Relaxed structures: P6422 TaSi2(10-10) on I4/m Hf5Te4(100)

4 cells of TaSi2(10-10) on 3 of Hf5Te4(100), with [2-42-3] along [01-1]; the film is strained by −0.3% and −3.1% in the plane and +0.7% along its normal. The learned potential PET-MAD placed the film on the substrate, for up to three pairs of terminations. DFT then relaxed up to 6 Å on each side of the interface, with the rest of the substrate held and the rest of the film rigid, and the same atoms of each slab alone.

The interface (45 Hf, 72 Si, 36 Ta and 36 Te atoms), relaxed in r2SCAN+rVV10:
189
Lattice="3.7734 10.664 0 -11.3203 0 0 0 0 43.2" pbc="T T F"
Te -7.546 0.591 7.044
Te -3.773 0.591 7.044
Te 0.001 0.591 7.044
Hf -5.661 9.455 8.29
Hf -1.888 9.455 8.29
Hf 1.885 9.455 8.29
Hf -9.434 1.829 8.873
Hf -5.661 1.829 8.873
Hf -1.887 1.829 8.873
Te -7.546 7.634 9.505
Te -3.773 7.634 9.505
Te 0.001 7.634 9.505
Hf -7.549 0.004 10.185
Hf -3.776 0.004 10.185
Hf -0.002 0.004 10.185
Te -7.547 3.125 10.631
Te -3.773 3.125 10.631
Te 0 3.125 10.631
Hf -5.659 8.607 11.533
Hf -1.886 8.607 11.533
Hf 1.888 8.607 11.533
Hf -9.432 1.445 12.139
Hf -5.659 1.445 12.139
Hf -1.885 1.445 12.139
Te -5.66 5.873 12.439
Te -1.887 5.873 12.439
Te 1.887 5.873 12.439
Te -7.547 10.116 13.167
Te -3.773 10.116 13.167
Te 0 10.116 13.167
Hf -7.547 3.924 13.435
Hf -3.773 3.924 13.435
Hf 0 3.924 13.435
Hf -7.547 7.357 14.052
Hf -3.773 7.357 14.052
Hf 0 7.357 14.052
Te -9.434 2.293 14.912
Te -5.66 2.293 14.912
Te -1.887 2.293 14.912
Hf -5.66 5.332 15.46
Hf -1.887 5.332 15.46
Hf 1.887 5.332 15.46
Te -5.66 8.371 16.008
Te -1.887 8.371 16.008
Te 1.887 8.371 16.008
Hf -7.547 3.307 16.868
Hf -3.773 3.307 16.868
Hf 0 3.307 16.868
Hf -7.547 6.74 17.485
Hf -3.773 6.74 17.485
Hf 0 6.74 17.485
Te -7.547 0.548 17.753
Te -3.773 0.548 17.753
Te 0 0.548 17.753
Te -9.437 4.779 18.483
Te -5.659 4.823 18.464
Te -1.885 4.811 18.456
Hf -5.655 9.216 18.82
Hf -1.879 9.229 18.812
Hf 1.888 9.188 18.758
Hf -5.609 2.099 19.292
Hf -1.857 2.078 19.342
Hf -9.465 2.049 19.4
Te -7.607 7.504 20.263
Te -0.029 7.524 20.302
Te -3.756 7.621 20.406
Hf 0.065 10.589 20.702
Hf 3.696 10.595 20.723
Hf -7.303 0.009 20.836
Te -3.708 3.152 21.175
Te -7.519 3.057 21.292
Te -0.067 2.988 21.506
Hf 1.807 8.6 22.229
Hf -5.89 8.421 22.278
Hf -9.455 1.185 22.544
Hf -1.623 8.432 22.586
Hf -2.101 1.327 22.846
Te -4.898 0.737 22.994
Te -3.91 9.868 23.548
Te -7.635 10.126 23.657
Hf -7.07 2.176 24
Si 2.01 7.699 24.708
Ta 0.199 9.697 24.683
Ta -0.031 2.084 24.799
Ta -7.679 5.002 24.806
Ta -3.911 7.373 24.765
Si -1.748 6.093 25.04
Si -2.265 3.177 25.173
Si -5.48 3.783 25.313
Si 1.249 5.624 25.261
Si -9.153 1.072 25.386
Si -6.144 8.341 25.352
Si -5.817 0.316 25.668
Si -1.9 8.555 25.78
Si -2.008 0.762 25.852
Si -9.423 3.438 25.946
Si -5.709 6.054 26.069
Ta -0.426 4.468 26.731
Ta -4.141 9.757 26.745
Ta -4.145 1.907 26.775
Ta -7.272 2.237 26.832
Ta -3.531 4.89 26.77
Ta -7.928 7.104 26.816
Ta 0.265 7.542 26.772
Ta -7.286 10.286 26.755
Si -0.072 2.042 27.534
Si -7.617 4.692 27.528
Si -3.816 7.349 27.51
Si -0.007 10.025 27.461
Si -1.677 6.221 28.145
Si 2.109 8.91 28.114
Si -5.957 0.489 28.203
Si -9.218 0.888 28.165
Si -2.225 3.165 28.176
Si -5.455 3.59 28.191
Si 1.539 5.817 28.184
Si -5.986 8.506 28.174
Ta -1.945 0.694 28.84
Ta -1.939 8.69 28.82
Ta -9.496 3.367 28.857
Ta -5.724 6.043 28.861
Si -4.183 1.798 29.467
Si -7.249 2.276 29.488
Si -0.417 4.458 29.474
Si -3.476 4.946 29.48
Si -7.976 7.125 29.487
Si 0.307 7.611 29.465
Si -4.182 9.784 29.472
Si -7.251 10.271 29.473
Si -0.057 2.034 30.167
Si -7.605 4.704 30.183
Si -3.825 7.37 30.163
Si -0.055 10.027 30.153
Ta -6.044 0.49 30.92
Ta -9.164 0.907 30.921
Ta -2.27 3.156 30.92
Ta -5.391 3.573 30.921
Ta 1.503 5.822 30.92
Ta -1.617 6.239 30.921
Ta -6.044 8.489 30.92
Ta 2.156 8.905 30.921
Si -1.945 0.699 31.684
Si -9.492 3.365 31.684
Si -5.718 6.03 31.684
Si -1.945 8.697 31.684
Si -4.111 1.816 32.317
Si -7.328 2.247 32.317
Si -0.337 4.482 32.317
Si -3.554 4.913 32.317
Si -7.884 7.148 32.317
Si 0.219 7.579 32.317
Si -4.111 9.814 32.317
Si -7.328 10.245 32.317
Ta -0.057 2.033 32.963
Ta -7.604 4.699 32.963
Ta -3.83 7.365 32.963
Ta -0.057 10.031 32.963
Si -6.105 0.431 33.598
Si -9.107 0.962 33.6
Si -2.332 3.097 33.598
Si -5.334 3.628 33.6
Si 1.442 5.763 33.598
Si -1.561 6.294 33.6
Si -6.105 8.429 33.598
Si 2.213 8.96 33.6
Si -1.942 0.697 34.405
Si -9.489 3.363 34.405
Si -5.716 6.029 34.405
Si -1.942 8.695 34.405
Ta -4.215 1.787 35.025
Ta -7.22 2.267 35.026
Ta -0.442 4.453 35.025
Ta -3.446 4.933 35.026
Ta -7.989 7.119 35.025
Ta 0.327 7.599 35.026
Ta -4.215 9.785 35.025
Ta -7.22 10.265 35.026
Si -0.053 2.027 35.758
Si -7.6 4.693 35.758
Si -3.827 7.359 35.758
Si -0.053 10.025 35.758
Si -6.046 0.184 36.239
Si -9.156 1.195 36.245
Si -2.273 2.851 36.239
Si -5.383 3.861 36.245
Si 1.5 5.516 36.239
Si -1.609 6.527 36.245
Si -6.046 8.183 36.239
Si 2.164 9.193 36.245

The strained slab of P6422 TaSi2(10-10) alone (72 Si and 36 Ta atoms), relaxed in r2SCAN+rVV10:
108
Lattice="3.7734 10.664 0 -11.3203 0 0 0 0 25.6" pbc="T T F"
Ta -0.037 2.029 7.091
Ta -7.584 4.695 7.091
Ta -3.81 7.361 7.091
Ta -0.036 10.027 7.091
Si -5.921 0.59 7.42
Si -9.245 0.801 7.423
Si -2.148 3.256 7.42
Si -5.472 3.468 7.422
Si 1.626 5.923 7.42
Si -1.698 6.133 7.422
Si -5.921 8.588 7.42
Si 2.075 8.799 7.422
Si -1.92 0.69 8.161
Si -9.466 3.356 8.161
Si -5.693 6.022 8.161
Si -1.92 8.688 8.161
Ta -4.098 1.834 8.944
Ta -7.29 2.215 8.946
Ta -0.325 4.5 8.944
Ta -3.517 4.881 8.946
Ta -7.872 7.166 8.945
Ta 0.257 7.547 8.946
Ta -4.098 9.832 8.944
Ta -7.29 10.213 8.946
Si -0.035 2.025 9.718
Si -7.581 4.691 9.718
Si -3.808 7.357 9.718
Si -0.034 10.023 9.718
Si -5.946 0.499 10.331
Si -9.216 0.884 10.331
Si -2.173 3.165 10.331
Si -5.443 3.55 10.331
Si 1.601 5.832 10.331
Si -1.669 6.216 10.331
Si -5.946 8.497 10.331
Si 2.104 8.882 10.331
Ta -1.922 0.692 11.018
Ta -9.469 3.358 11.018
Ta -5.695 6.024 11.018
Ta -1.922 8.69 11.018
Si -4.168 1.789 11.652
Si -7.222 2.26 11.652
Si -0.394 4.455 11.652
Si -3.449 4.926 11.652
Si -7.941 7.121 11.653
Si 0.325 7.592 11.652
Si -4.168 9.787 11.653
Si -7.222 10.258 11.652
Si -0.035 2.025 12.357
Si -7.582 4.691 12.357
Si -3.808 7.357 12.357
Si -0.035 10.023 12.357
Ta -6.021 0.483 13.097
Ta -9.142 0.9 13.098
Ta -2.248 3.149 13.097
Ta -5.368 3.566 13.098
Ta 1.525 5.815 13.097
Ta -1.595 6.232 13.098
Ta -6.021 8.481 13.097
Ta 2.179 8.898 13.098
Si -1.922 0.691 13.861
Si -9.469 3.357 13.861
Si -5.696 6.023 13.861
Si -1.922 8.689 13.861
Si -4.088 1.809 14.495
Si -7.305 2.24 14.494
Si -0.315 4.475 14.495
Si -3.532 4.906 14.494
Si -7.861 7.141 14.495
Si 0.242 7.572 14.494
Si -4.088 9.807 14.495
Si -7.305 10.238 14.494
Ta -0.035 2.026 15.14
Ta -7.582 4.691 15.14
Ta -3.808 7.357 15.14
Ta -0.035 10.024 15.14
Si -6.082 0.424 15.775
Si -9.085 0.955 15.778
Si -2.309 3.09 15.775
Si -5.312 3.62 15.778
Si 1.464 5.756 15.775
Si -1.538 6.287 15.778
Si -6.082 8.422 15.775
Si 2.235 8.953 15.778
Si -1.92 0.69 16.583
Si -9.467 3.356 16.583
Si -5.693 6.022 16.583
Si -1.92 8.688 16.583
Ta -4.193 1.78 17.202
Ta -7.197 2.259 17.203
Ta -0.419 4.446 17.202
Ta -3.424 4.925 17.203
Ta -7.966 7.112 17.202
Ta 0.35 7.591 17.203
Ta -4.193 9.778 17.202
Ta -7.197 10.257 17.203
Si -0.03 2.02 17.935
Si -7.577 4.686 17.935
Si -3.804 7.352 17.935
Si -0.03 10.018 17.935
Si -6.024 0.177 18.416
Si -9.134 1.188 18.422
Si -2.25 2.843 18.416
Si -5.36 3.854 18.422
Si 1.523 5.509 18.416
Si -1.587 6.52 18.422
Si -6.024 8.175 18.416
Si 2.187 9.186 18.422

The interface (45 Hf, 72 Si, 36 Ta and 36 Te atoms), relaxed in r2SCAN+rVV10:
189
Lattice="3.7734 10.664 0 -11.3203 0 0 0 0 43.2" pbc="T T F"
Te -7.546 0.591 7.007
Te -3.773 0.591 7.007
Te 0.001 0.591 7.007
Hf -5.661 9.455 8.253
Hf -1.888 9.455 8.253
Hf 1.885 9.455 8.253
Hf -9.434 1.829 8.837
Hf -5.661 1.829 8.837
Hf -1.887 1.829 8.837
Te -7.546 7.634 9.468
Te -3.773 7.634 9.468
Te 0.001 7.634 9.468
Hf -7.549 0.004 10.148
Hf -3.776 0.004 10.148
Hf -0.002 0.004 10.148
Te -7.547 3.125 10.594
Te -3.773 3.125 10.594
Te 0 3.125 10.594
Hf -5.659 8.607 11.496
Hf -1.886 8.607 11.496
Hf 1.888 8.607 11.496
Hf -9.432 1.445 12.103
Hf -5.659 1.445 12.103
Hf -1.885 1.445 12.103
Te -5.66 5.873 12.403
Te -1.887 5.873 12.403
Te 1.887 5.873 12.403
Te -7.547 10.116 13.131
Te -3.773 10.116 13.131
Te 0 10.116 13.131
Hf -7.547 3.924 13.398
Hf -3.773 3.924 13.398
Hf 0 3.924 13.398
Hf -7.547 7.357 14.015
Hf -3.773 7.357 14.015
Hf 0 7.357 14.015
Te -9.434 2.293 14.875
Te -5.66 2.293 14.875
Te -1.887 2.293 14.875
Hf -5.66 5.332 15.423
Hf -1.887 5.332 15.423
Hf 1.887 5.332 15.423
Te -5.66 8.371 15.972
Te -1.887 8.371 15.972
Te 1.887 8.371 15.972
Hf -7.547 3.307 16.831
Hf -3.773 3.307 16.831
Hf 0 3.307 16.831
Hf -7.547 6.74 17.449
Hf -3.773 6.74 17.449
Hf 0 6.74 17.449
Te -7.547 0.548 17.716
Te -3.773 0.548 17.716
Te 0 0.548 17.716
Te -9.438 4.786 18.429
Te -5.661 4.792 18.438
Te -1.882 4.781 18.454
Hf -1.896 9.218 18.75
Hf 1.92 9.21 18.731
Hf -5.705 9.218 18.772
Hf -1.897 2.045 19.339
Hf -9.466 2.052 19.323
Hf -5.593 2.06 19.309
Te -3.813 7.539 20.247
Te 0.037 7.55 20.153
Te -7.608 7.541 20.328
Hf -7.58 0.079 20.628
Hf 3.74 10.657 20.728
Hf 0.076 10.648 20.757
Te -7.521 3.122 21.204
Te -3.776 3.022 21.416
Te 0.025 3.04 21.405
Hf -1.737 8.636 22.048
Hf 1.637 8.507 22.373
Hf -5.696 7.671 22.503
Hf -1.847 1.348 22.848
Hf -5.846 1.461 22.852
Hf -9.191 1.845 23.159
Te -4.041 9.758 23.153
Te -7.287 9.963 23.39
Te -0.128 10.284 23.758
Si -0.589 7.305 23.94
Si -4.357 6.388 24.491
Si -8.046 3.771 24.687
Si -1.155 5.23 24.688
Si -4.955 3.026 24.782
Si 2.675 7.963 24.838
Si -0.444 1.495 25.005
Si -8.664 0.259 25.262
Si -6.411 7.346 25.399
Si -2.767 2.119 25.485
Si 1.082 4.664 25.497
Si -2.604 10.02 25.666
Ta -2.317 7.527 26.111
Ta -6.828 1.791 26.2
Ta -3.132 4.547 26.209
Ta -6.103 4.907 26.218
Ta 0.693 7.094 26.234
Ta 1.477 10.268 26.181
Ta -9.848 2.275 26.348
Ta -6.914 9.797 26.288
Si -8.356 6.038 26.849
Si -0.845 3.365 26.924
Si -4.562 8.723 26.868
Si -4.564 0.717 26.972
Si -0.475 8.975 27.515
Si -4.964 3.097 27.625
Si -7.985 3.671 27.611
Si -1.187 5.759 27.607
Si -4.234 6.34 27.604
Si 2.558 8.412 27.64
Si -0.453 0.975 27.687
Si -8.731 0.433 27.752
Ta -2.702 2.045 28.307
Ta 1.063 4.709 28.299
Ta -6.478 7.383 28.264
Ta -2.694 10.033 28.382
Si -6.754 1.854 28.937
Si -3.001 4.523 28.922
Si -6.191 4.908 28.935
Si 0.766 7.183 28.932
Si -2.409 7.553 28.905
Si 1.339 10.224 28.922
Si -9.979 2.252 28.987
Si -6.773 9.828 28.984
Si -4.584 0.715 29.622
Si -0.837 3.38 29.624
Si -8.367 6.044 29.59
Si -4.592 8.69 29.611
Ta -8.692 0.503 30.385
Ta -0.498 0.915 30.386
Ta -4.919 3.169 30.385
Ta -8.045 3.581 30.386
Ta -1.145 5.835 30.385
Ta -4.272 6.247 30.386
Ta 2.628 8.501 30.385
Ta -0.498 8.913 30.386
Si -2.708 2.043 31.145
Si 1.066 4.709 31.145
Si -6.481 7.375 31.145
Si -2.708 10.041 31.145
Si -6.836 1.795 31.799
Si -9.901 2.292 31.797
Si -3.063 4.461 31.799
Si -6.127 4.958 31.797
Si 0.711 7.127 31.799
Si -2.354 7.624 31.797
Si -6.836 9.793 31.799
Si 1.42 10.29 31.797
Ta -4.595 0.708 32.42
Ta -0.822 3.374 32.42
Ta -8.369 6.04 32.42
Ta -4.595 8.707 32.42
Si -8.65 0.504 33.12
Si -0.538 0.914 33.116
Si -4.877 3.17 33.12
Si -8.085 3.58 33.116
Si -1.104 5.836 33.12
Si -4.312 6.246 33.116
Si 2.67 8.502 33.12
Si -0.539 8.912 33.116
Si -2.707 2.042 33.699
Si 1.066 4.708 33.699
Si -6.481 7.374 33.699
Si -2.707 10.04 33.699
Ta -6.804 1.821 34.504
Ta -9.93 2.26 34.505
Ta -3.031 4.487 34.504
Ta -6.157 4.926 34.505
Ta 0.743 7.153 34.504
Ta -2.384 7.592 34.505
Ta -6.804 9.819 34.504
Ta 1.39 10.258 34.505
Si -4.594 0.711 35.272
Si -0.821 3.377 35.272
Si -8.368 6.043 35.272
Si -4.594 8.709 35.272
Si -8.645 0.563 35.993
Si -0.535 0.843 35.998
Si -4.871 3.229 35.993
Si -8.082 3.509 35.998
Si -1.098 5.895 35.993
Si -4.308 6.175 35.998
Si 2.675 8.561 35.993
Si -0.535 8.841 35.998
Ta -2.704 2.035 36.311
Ta 1.069 4.702 36.311
Ta -6.478 7.367 36.311
Ta -2.704 10.034 36.311

The strained slab of P6422 TaSi2(10-10) alone (72 Si and 36 Ta atoms), relaxed in r2SCAN+rVV10:
108
Lattice="3.7734 10.664 0 -11.3203 0 0 0 0 25.6" pbc="T T F"
Si -8.659 0.184 7.079
Si -0.548 1.208 7.078
Si -4.886 2.85 7.079
Si -8.095 3.874 7.078
Si -1.113 5.516 7.079
Si -4.322 6.54 7.078
Si 2.661 8.182 7.079
Si -0.549 9.206 7.078
Si -2.717 2.029 7.651
Si 1.056 4.695 7.651
Si -6.49 7.361 7.651
Si -2.717 10.027 7.651
Ta -6.882 1.814 8.346
Ta -9.873 2.244 8.346
Ta -3.109 4.48 8.346
Ta -6.099 4.91 8.346
Ta 0.665 7.146 8.346
Ta -2.326 7.576 8.346
Ta -6.882 9.812 8.346
Ta 1.448 10.242 8.346
Si -4.604 0.696 8.991
Si -0.831 3.362 8.991
Si -8.377 6.028 8.991
Si -4.604 8.694 8.991
Si -8.736 0.414 9.749
Si -0.471 0.977 9.749
Si -4.963 3.08 9.749
Si -8.018 3.643 9.749
Si -1.189 5.746 9.749
Si -4.245 6.309 9.749
Si 2.584 8.412 9.749
Si -0.471 8.975 9.749
Ta -2.717 2.028 10.43
Ta 1.056 4.694 10.43
Ta -6.49 7.36 10.43
Ta -2.717 10.026 10.43
Si -6.77 1.83 11.054
Si -9.984 2.226 11.054
Si -2.997 4.496 11.054
Si -6.21 4.892 11.054
Si 0.777 7.162 11.054
Si -2.437 7.558 11.054
Si -6.77 9.828 11.054
Si 1.337 10.224 11.054
Si -4.603 0.695 11.736
Si -0.83 3.361 11.736
Si -8.377 6.027 11.736
Si -4.603 8.693 11.736
Ta -8.7 0.488 12.501
Ta -0.506 0.901 12.502
Ta -4.927 3.154 12.501
Ta -8.053 3.567 12.502
Ta -1.154 5.82 12.501
Ta -4.28 6.233 12.502
Ta 2.62 8.486 12.501
Ta -0.506 8.899 12.502
Si -2.716 2.028 13.261
Si 1.058 4.694 13.261
Si -6.489 7.36 13.261
Si -2.716 10.026 13.261
Si -6.845 1.78 13.915
Si -9.909 2.277 13.913
Si -3.071 4.447 13.915
Si -6.136 4.944 13.913
Si 0.702 7.112 13.915
Si -2.362 7.61 13.913
Si -6.845 9.778 13.915
Si 1.411 10.275 13.913
Ta -4.604 0.694 14.536
Ta -0.83 3.36 14.536
Ta -8.377 6.026 14.536
Ta -4.604 8.692 14.536
Si -8.659 0.49 15.235
Si -0.547 0.899 15.232
Si -4.885 3.156 15.235
Si -8.094 3.565 15.232
Si -1.112 5.822 15.235
Si -4.32 6.231 15.232
Si 2.662 8.488 15.235
Si -0.547 8.897 15.232
Si -2.716 2.028 15.815
Si 1.058 4.694 15.815
Si -6.489 7.36 15.815
Si -2.716 10.026 15.815
Ta -6.812 1.806 16.62
Ta -9.939 2.246 16.621
Ta -3.039 4.473 16.62
Ta -6.165 4.912 16.621
Ta 0.734 7.138 16.62
Ta -2.392 7.578 16.621
Ta -6.812 9.805 16.62
Ta 1.382 10.244 16.621
Si -4.603 0.696 17.388
Si -0.829 3.362 17.388
Si -8.376 6.028 17.388
Si -4.603 8.694 17.388
Si -8.653 0.548 18.109
Si -0.543 0.828 18.113
Si -4.88 3.214 18.109
Si -8.09 3.494 18.113
Si -1.106 5.88 18.109
Si -4.316 6.16 18.113
Si 2.667 8.546 18.109
Si -0.543 8.826 18.113
Ta -2.712 2.021 18.427
Ta 1.061 4.687 18.427
Ta -6.486 7.353 18.427
Ta -2.712 10.019 18.427
